Relaxed structures: I4/mmm TiH2(101) on Pna21 MgSiN2(010)

6 cells of TiH2(101) on 2 of MgSiN2(010), with [10-1] along [100]; the film is strained by +3.8% and +0.2% in the plane and −2.2% along its normal. The learned potential PET-MAD placed the film on the substrate, for up to three pairs of terminations. DFT then relaxed up to 6 Å on each side of the interface, with the rest of the substrate held and the rest of the film rigid, and the same atoms of each slab alone.

The interface (48 H, 24 Mg, 48 N, 24 Si and 24 Ti atoms), relaxed in r2SCAN+rVV10:
168
Lattice="0 5.2609 0 -9.9478 0 0 0 0 43.2" pbc="T T F"
N -7.054 2.103 7.411
N -2.08 2.103 7.411
Mg -5.032 2.171 7.568
Mg -0.058 2.171 7.568
N -9.226 0.272 7.807
N -4.252 0.272 7.807
Si -7.601 0.647 7.904
Si -2.627 0.647 7.904
N -6.746 4.99 9.034
N -1.772 4.99 9.034
Mg -7.473 3.116 9.145
Mg -2.499 3.116 9.145
Si -5.016 4.886 9.206
Si -0.042 4.886 9.206
N -9.571 3.203 9.388
N -4.597 3.203 9.388
N -9.565 0.575 10.627
N -4.591 0.575 10.627
Si -5.042 2.266 10.805
Si -0.068 2.266 10.805
Mg -7.457 0.452 10.869
Mg -2.483 0.452 10.869
N -6.768 2.385 10.998
N -1.795 2.385 10.998
N -9.251 2.888 12.232
N -4.277 2.888 12.232
Si -7.525 3 12.427
Si -2.551 3 12.427
Mg -4.976 4.82 12.41
Mg -0.003 4.82 12.41
N -7.078 4.688 12.62
N -2.104 4.688 12.62
N -7.078 2.057 13.839
N -2.104 2.057 13.839
Si -7.525 0.37 14.032
Si -2.551 0.37 14.032
Mg -4.976 2.189 14.049
Mg -0.003 2.189 14.049
N -9.254 0.257 14.225
N -4.28 0.257 14.225
N -6.767 5.004 15.457
N -1.793 5.004 15.457
Mg -7.463 3.072 15.633
Mg -2.489 3.072 15.633
Si -5.038 4.891 15.649
Si -0.065 4.891 15.649
N -9.565 3.204 15.842
N -4.591 3.204 15.842
N -9.565 0.573 17.062
N -4.591 0.573 17.062
Mg -7.463 0.441 17.272
Mg -2.489 0.441 17.272
Si -5.038 2.261 17.255
Si -0.065 2.261 17.255
N -6.767 2.373 17.447
N -1.793 2.373 17.447
N -9.254 2.888 18.68
N -4.28 2.888 18.68
Si -7.525 3 18.872
Si -2.551 3 18.872
Mg -4.976 4.82 18.855
Mg -0.003 4.82 18.855
N -7.078 4.688 19.065
N -2.104 4.688 19.065
N -7.078 2.057 20.285
N -2.104 2.057 20.285
Si -7.519 0.367 20.485
Si -2.551 0.37 20.473
Mg -4.958 2.192 20.508
Mg -0.01 2.179 20.504
N -4.28 0.25 20.637
N -9.247 0.247 20.702
N -6.761 4.992 21.902
N -1.79 5.016 21.9
Mg -7.494 3.081 22.036
Mg -2.448 3.077 22.112
Si -5.026 4.887 22.064
Si -0.072 4.884 22.127
N -9.593 3.183 22.318
N -4.542 3.221 22.31
N -4.534 0.593 23.408
N -9.615 0.539 23.584
Mg -7.494 0.451 23.739
Mg -2.476 0.485 23.702
Si -5.024 2.223 23.674
N -6.746 2.33 23.779
Si -0.048 2.252 23.772
N -1.774 2.399 23.974
N -9.111 2.955 25.101
Si -7.426 3.155 25.095
Mg -4.751 4.797 25.135
N -4.373 2.728 25.206
Si -2.622 2.942 25.425
N -6.805 4.704 25.382
Mg -0.245 4.747 25.377
N -2.495 4.714 25.486
H -6.948 2.203 26.317
H -8.757 0.602 26.743
H -4.846 0.553 26.828
H -1.276 0.826 27.077
H -0.165 3.582 27.176
Ti -4.914 2.395 27.321
Ti -6.779 5.031 27.311
Ti -2.991 0.031 27.359
H -3.301 3.436 27.428
Ti -8.476 2.44 27.452
Ti -1.682 2.515 27.838
H -5.249 4.125 28.024
H -6.693 1.605 28.079
Ti -9.837 5.209 28.108
H -3.334 1.662 28.215
H -8.255 4.204 28.203
H -0.027 1.758 28.369
H -1.599 4.366 28.351
H -5.004 2.463 29.35
H -6.652 5.084 29.4
H -3.374 5.128 29.407
H -8.294 2.524 29.456
H -1.736 2.579 29.689
H -0.018 5.188 29.873
Ti -6.656 1.618 30.042
Ti -5.021 4.25 30.037
Ti -3.404 1.646 30.145
Ti -0.01 1.762 30.241
Ti -8.255 4.284 30.201
Ti -1.743 4.372 30.235
H -5.038 0.81 30.699
H -6.621 3.427 30.707
H -3.401 3.478 30.724
H -8.284 0.868 30.755
H -1.715 0.92 30.771
H -0.029 3.548 30.783
H -6.672 1.777 32.062
H -3.356 1.777 32.062
H -0.04 1.777 32.062
H -8.33 4.407 32.062
H -5.014 4.407 32.062
H -1.698 4.407 32.062
Ti -8.331 0.959 32.633
Ti -5.015 0.959 32.633
Ti -1.699 0.959 32.633
Ti -6.673 3.59 32.633
Ti -3.357 3.59 32.633
Ti -0.041 3.59 32.633
H -6.67 0.149 33.246
H -3.355 0.149 33.246
H -0.039 0.149 33.246
H -8.329 2.78 33.246
H -5.013 2.78 33.246
H -1.697 2.78 33.246
H -8.323 1.041 34.537
H -5.008 1.041 34.537
H -1.692 1.041 34.537
H -6.665 3.672 34.537
H -3.35 3.672 34.537
H -0.034 3.672 34.537
Ti -6.663 0.231 35.078
Ti -3.347 0.231 35.078
Ti -0.031 0.231 35.078
Ti -8.321 2.862 35.078
Ti -5.005 2.862 35.078
Ti -1.689 2.862 35.078
H -6.661 2.006 35.847
H -3.345 2.006 35.847
H -0.029 2.006 35.847
H -8.319 4.637 35.847
H -5.003 4.637 35.847
H -1.688 4.637 35.847

The strained slab of I4/mmm TiH2(101) alone (48 H and 24 Ti atoms), relaxed in r2SCAN+rVV10:
72
Lattice="0 5.2609 0 -9.9478 0 0 0 0 22.4" pbc="T T F"
H -8.344 0.405 6.665
H -5.028 0.405 6.665
H -1.712 0.405 6.665
H -6.686 3.035 6.665
H -3.37 3.036 6.665
H -0.054 3.035 6.665
Ti -8.344 2.176 7.484
Ti -5.027 2.176 7.484
Ti -1.712 2.176 7.484
Ti -6.686 4.806 7.484
Ti -3.37 4.807 7.484
Ti -0.054 4.806 7.484
H -6.684 1.37 8.019
H -3.369 1.37 8.019
H -0.053 1.37 8.019
H -8.343 4 8.019
H -5.026 4 8.019
H -1.711 4.001 8.019
H -8.335 2.296 9.337
H -5.019 2.295 9.337
H -1.703 2.295 9.337
H -6.677 4.926 9.337
H -3.361 4.926 9.337
H -0.045 4.926 9.337
Ti -6.675 1.479 9.968
Ti -3.359 1.478 9.969
Ti -0.043 1.479 9.968
Ti -8.333 4.109 9.968
Ti -5.017 4.109 9.968
Ti -1.701 4.109 9.968
H -8.332 0.67 10.544
H -5.016 0.67 10.544
H -1.7 0.67 10.544
H -6.674 3.301 10.544
H -3.358 3.3 10.544
H -0.042 3.301 10.544
H -6.663 1.656 11.853
H -3.347 1.656 11.853
H -0.032 1.656 11.853
H -8.321 4.287 11.853
H -5.005 4.287 11.853
H -1.69 4.287 11.853
Ti -8.322 0.839 12.424
Ti -5.006 0.839 12.424
Ti -1.69 0.839 12.424
Ti -6.664 3.469 12.424
Ti -3.349 3.469 12.424
Ti -0.033 3.469 12.424
H -6.662 0.029 13.037
H -3.346 0.029 13.037
H -0.03 0.029 13.037
H -8.32 2.659 13.037
H -5.004 2.659 13.037
H -1.688 2.659 13.037
H -8.315 0.921 14.328
H -4.999 0.921 14.328
H -1.683 0.921 14.328
H -6.657 3.551 14.328
H -3.341 3.551 14.328
H -0.025 3.551 14.328
Ti -6.654 0.111 14.87
Ti -3.338 0.111 14.87
Ti -0.023 0.111 14.87
Ti -8.312 2.741 14.87
Ti -4.996 2.741 14.87
Ti -1.681 2.741 14.87
H -6.653 1.886 15.639
H -3.337 1.886 15.639
H -0.021 1.886 15.639
H -8.311 4.516 15.639
H -4.995 4.516 15.639
H -1.679 4.516 15.639

The interface (48 H, 24 Mg, 48 N, 24 Si and 24 Ti atoms), relaxed in r2SCAN+rVV10:
168
Lattice="0 5.2609 0 -9.9478 0 0 0 0 43.2" pbc="T T F"
N -9.279 2.891 7.463
N -4.306 2.891 7.463
Mg -5.025 4.757 7.619
Mg -0.051 4.757 7.619
Si -7.742 3.144 7.943
Si -2.768 3.144 7.943
N -7.038 4.677 7.885
N -2.064 4.677 7.885
N -7.064 2.048 9.067
N -2.09 2.048 9.067
Mg -5.009 2.175 9.236
Mg -0.035 2.175 9.236
Si -7.532 0.367 9.252
Si -2.558 0.367 9.252
N -9.258 0.256 9.438
N -4.284 0.256 9.438
N -6.772 5.019 10.691
N -1.798 5.019 10.691
Mg -7.464 3.079 10.89
Mg -2.49 3.079 10.89
Si -5.041 4.893 10.871
Si -0.067 4.893 10.871
N -9.575 3.203 11.065
N -4.601 3.203 11.065
N -9.567 0.576 12.284
N -4.593 0.576 12.284
Mg -7.463 0.441 12.498
Mg -2.489 0.441 12.498
Si -5.038 2.261 12.482
Si -0.065 2.261 12.482
N -6.767 2.373 12.674
N -1.793 2.373 12.674
N -9.254 2.888 13.906
N -4.28 2.888 13.906
Si -7.525 3 14.099
Si -2.551 3 14.099
Mg -4.976 4.82 14.082
Mg -0.003 4.82 14.082
N -7.078 4.688 14.291
N -2.104 4.688 14.291
N -7.078 2.057 15.511
N -2.104 2.057 15.511
Si -7.525 0.37 15.704
Si -2.551 0.37 15.704
Mg -4.976 2.189 15.721
Mg -0.003 2.189 15.721
N -9.254 0.257 15.897
N -4.28 0.257 15.897
N -6.767 5.004 17.129
N -1.793 5.004 17.129
Mg -7.463 3.072 17.305
Mg -2.489 3.072 17.305
Si -5.038 4.891 17.321
Si -0.065 4.891 17.321
N -9.565 3.204 17.514
N -4.591 3.204 17.514
N -9.565 0.573 18.734
N -4.591 0.573 18.734
Mg -7.463 0.441 18.944
Mg -2.489 0.441 18.944
Si -5.038 2.261 18.927
Si -0.065 2.261 18.927
N -6.767 2.373 19.119
N -1.793 2.373 19.119
N -9.254 2.888 20.352
N -4.28 2.888 20.352
Si -2.553 3.004 20.533
Mg -9.942 4.83 20.529
Mg -4.989 4.801 20.52
Si -7.523 2.996 20.559
N -2.109 4.692 20.692
N -7.077 4.685 20.757
N -7.066 2.059 21.974
N -2.127 2.059 21.954
Si -2.567 0.36 22.1
Mg -4.987 2.142 22.147
Si -7.505 0.373 22.173
Mg -9.933 2.221 22.197
N -4.291 0.198 22.339
N -9.235 0.293 22.34
N -1.786 4.932 23.448
N -6.75 5.05 23.641
Mg -2.638 3.112 23.701
Si -0.088 4.889 23.709
Si -5.01 4.875 23.826
Mg -7.282 3.03 23.89
N -4.738 3.134 23.989
N -9.411 3.278 23.961
N -4.311 0.521 25.139
N -9.824 0.635 25.131
Mg -2.216 0.533 25.24
Mg -7.783 0.375 25.325
Si -0.058 2.374 25.336
Si -4.993 2.074 25.397
N -1.78 2.629 25.428
N -6.704 2.087 25.899
H -6.98 4.338 26.788
H -3.711 3.891 26.913
H -0.153 3.928 26.883
H -1.998 1.058 27.14
H -8.533 1.248 27.215
Ti -1.968 2.993 27.287
H -5.198 1.295 27.447
Ti -8.501 3.106 27.464
Ti -0.201 0.384 27.552
Ti -5.347 3.091 27.613
Ti -3.668 0.339 27.675
Ti -6.876 0.645 27.786
H -3.614 2.241 28.199
H -0.251 2.25 28.163
H -1.932 4.768 28.204
H -8.517 4.872 28.263
H -5.324 4.864 28.271
H -6.946 2.422 28.351
H -8.594 3.111 29.443
H -1.926 3.069 29.45
H -3.583 0.463 29.542
H -0.285 0.463 29.472
H -5.239 3.104 29.537
H -6.917 0.503 29.626
Ti -3.575 2.267 30.13
Ti -0.285 2.263 30.095
Ti -8.583 4.888 30.148
Ti -1.926 4.853 30.104
Ti -6.925 2.296 30.178
Ti -5.244 4.887 30.185
H -1.925 1.439 30.702
H -8.582 1.465 30.722
H -5.248 1.468 30.731
H -6.919 4.104 30.728
H -3.582 4.08 30.729
H -0.278 4.076 30.71
H -6.902 2.405 32.038
H -3.586 2.405 32.038
H -0.27 2.405 32.038
H -8.56 5.035 32.038
H -5.244 5.035 32.038
H -1.928 5.035 32.038
Ti -8.561 1.587 32.609
Ti -5.245 1.587 32.609
Ti -1.929 1.587 32.609
Ti -6.903 4.218 32.609
Ti -3.587 4.218 32.609
Ti -0.271 4.218 32.609
H -6.901 0.777 33.222
H -3.585 0.777 33.222
H -0.269 0.777 33.222
H -8.559 3.408 33.222
H -5.242 3.408 33.222
H -1.927 3.408 33.222
H -8.553 1.669 34.514
H -5.237 1.669 34.514
H -1.922 1.669 34.514
H -6.896 4.3 34.514
H -3.58 4.3 34.514
H -0.264 4.3 34.514
Ti -6.893 0.859 35.054
Ti -3.577 0.859 35.054
Ti -0.261 0.859 35.054
Ti -8.551 3.49 35.054
Ti -5.235 3.49 35.054
Ti -1.919 3.49 35.054
H -8.549 0.004 35.824
H -5.233 0.004 35.824
H -1.917 0.004 35.824
H -6.891 2.634 35.824
H -3.575 2.634 35.824
H -0.26 2.634 35.824
